Relaxed crystal structures

Cs2HgSiF6 (Fm-3m), relaxed in r2SCAN:
{"group": "Fm-3m", "cell": {"a": 9.347}, "sites": [["Cs", "8c", 0.25, 0.25, 0.25], ["Hg", "4a", 0, 0, 0], ["Si", "4b", 0.5, 0.5, 0.5], ["F", "24e", 0.3184, 0, 0]]}

Cs2PbHgF6 (Fm-3m), relaxed in r2SCAN:
{"group": "Fm-3m", "cell": {"a": 9.801}, "sites": [["Cs", "8c", 0.25, 0.25, 0.25], ["Hg", "4a", 0, 0, 0], ["Pb", "4b", 0.5, 0.5, 0.5], ["F", "24e", 0.286, 0, 0]]}

Cs2HgZrF6 (Fm-3m), relaxed in r2SCAN:
{"group": "Fm-3m", "cell": {"a": 9.913}, "sites": [["Cs", "8c", 0.25, 0.25, 0.25], ["Hg", "4a", 0, 0, 0], ["Zr", "4b", 0.5, 0.5, 0.5], ["F", "24e", 0.2974, 0, 0]]}

Cs2RbHgF6 (Fm-3m), relaxed in r2SCAN:
{"group": "Fm-3m", "cell": {"a": 9.584}, "sites": [["Cs", "8c", 0.25, 0.25, 0.25], ["Rb", "4a", 0, 0, 0], ["Hg", "4b", 0.5, 0.5, 0.5], ["F", "24e", 0.2736, 0, 0]]}

Cs2HgGeF6 (Fm-3m), relaxed in r2SCAN:
{"group": "Fm-3m", "cell": {"a": 9.498}, "sites": [["Cs", "8c", 0.25, 0.25, 0.25], ["Hg", "4a", 0, 0, 0], ["Ge", "4b", 0.5, 0.5, 0.5], ["F", "24e", 0.3099, 0, 0]]}

Cs2HgSnF6 (Fm-3m), relaxed in r2SCAN:
{"group": "Fm-3m", "cell": {"a": 9.787}, "sites": [["Cs", "8c", 0.25, 0.25, 0.25], ["Hg", "4a", 0, 0, 0], ["Sn", "4b", 0.5, 0.5, 0.5], ["F", "24e", 0.2984, 0, 0]]}
